Relaxed structures: F-43m GaN(110) on F-43m InSb(110)

2 cells of GaN(110) on 1 of InSb(110), with [001] along [1-10]; the film is strained by +2.6% and +2.6% in the plane and −1.1% along its normal. The learned potential PET-MAD placed the film on the substrate, for up to three pairs of terminations. DFT then relaxed up to 6 Å on each side of the interface, with the rest of the substrate held and the rest of the film rigid, and the same atoms of each slab alone.

The interface (24 Ga, 10 In, 24 N and 10 Sb atoms), relaxed in r2SCAN+rVV10:
68
Lattice="4.6157 0 0 0 6.5275 0 0 0 53.76" pbc="T T F"
Sb 0 5.098 6.665
In 2.305 3.734 7.482
In 0.006 6.472 9.166
Sb 2.314 1.583 9.26
In 2.308 3.264 11.535
Sb 0 4.896 11.535
In 0 0 13.843
Sb 2.308 1.632 13.843
In 2.308 3.264 16.15
Sb 0 4.896 16.15
In 0 0 18.458
Sb 2.308 1.632 18.458
In 2.308 3.264 20.766
Sb 0 4.896 20.766
In 0 0 23.074
Sb 2.308 1.632 23.074
In 2.314 3.345 25.285
Sb 0.006 4.905 25.414
Sb 2.273 1.66 27.49
In 0 0.132 27.629
N 4.243 0.095 29.862
Ga 3.216 1.83 29.912
N 4.296 3.39 29.94
Ga 3.377 4.965 30.162
Ga 0.881 0.131 31.389
N 1.986 1.742 31.442
Ga 0.872 3.363 31.42
N 1.972 5.018 31.454
N 4.308 0.114 32.987
Ga 3.176 1.747 33.007
N 4.306 3.377 33.029
Ga 3.18 5.008 33.044
Ga 0.862 0.118 34.564
N 1.998 1.743 34.576
Ga 0.866 3.372 34.577
N 1.99 5.011 34.583
N 4.305 0.113 36.141
Ga 3.172 1.745 36.141
N 4.305 3.377 36.141
Ga 3.172 5.008 36.141
Ga 0.864 0.113 37.713
N 1.997 1.745 37.713
Ga 0.864 3.377 37.713
N 1.997 5.009 37.713
N 4.305 0.113 39.284
Ga 3.172 1.745 39.285
N 4.305 3.377 39.284
Ga 3.172 5.008 39.285
Ga 0.864 0.113 40.856
N 1.997 1.745 40.856
Ga 0.864 3.377 40.856
N 1.997 5.009 40.856
N 4.305 0.113 42.428
Ga 3.172 1.745 42.428
N 4.305 3.377 42.428
Ga 3.172 5.008 42.428
Ga 0.874 0.114 43.97
N 2.007 1.745 43.997
Ga 0.874 3.377 43.97
N 2.007 5.009 43.997
N 4.292 0.114 45.575
Ga 3.192 1.746 45.613
N 4.292 3.378 45.575
Ga 3.192 5.009 45.613
Ga 1.095 0.112 46.892
Ga 1.095 3.376 46.892
N 1.954 1.743 47.103
N 1.954 5.007 47.103

The strained slab of F-43m GaN(110) alone (24 Ga and 24 N atoms), relaxed in r2SCAN+rVV10:
48
Lattice="4.6157 0 0 0 6.5275 0 0 0 30.24" pbc="T T F"
N 4.262 0.112 6.514
N 4.262 3.376 6.514
Ga 3.399 1.744 6.724
Ga 3.398 5.008 6.723
Ga 0.879 0.112 8.011
N 1.978 1.744 8.046
Ga 0.879 3.376 8.011
N 1.978 5.008 8.045
N 4.308 0.113 9.628
Ga 3.176 1.744 9.647
N 4.308 3.376 9.628
Ga 3.176 5.008 9.647
Ga 0.86 0.112 11.19
N 1.991 1.744 11.197
Ga 0.86 3.376 11.19
N 1.991 5.008 11.197
N 4.304 0.112 12.761
Ga 3.171 1.744 12.761
N 4.304 3.376 12.761
Ga 3.171 5.008 12.761
Ga 0.863 0.112 14.333
N 1.996 1.744 14.332
Ga 0.863 3.376 14.333
N 1.996 5.008 14.332
N 4.304 0.112 15.904
Ga 3.171 1.744 15.904
N 4.304 3.376 15.904
Ga 3.171 5.008 15.904
Ga 0.863 0.112 17.476
N 1.996 1.744 17.475
Ga 0.863 3.376 17.476
N 1.996 5.008 17.475
N 4.304 0.112 19.047
Ga 3.171 1.744 19.047
N 4.304 3.376 19.047
Ga 3.171 5.008 19.047
Ga 0.873 0.113 20.59
N 2.006 1.744 20.616
Ga 0.873 3.377 20.59
N 2.006 5.008 20.616
N 4.291 0.113 22.195
Ga 3.191 1.745 22.232
N 4.291 3.377 22.195
Ga 3.191 5.009 22.232
Ga 1.093 0.111 23.512
Ga 1.093 3.375 23.512
N 1.952 1.742 23.723
N 1.952 5.006 23.723
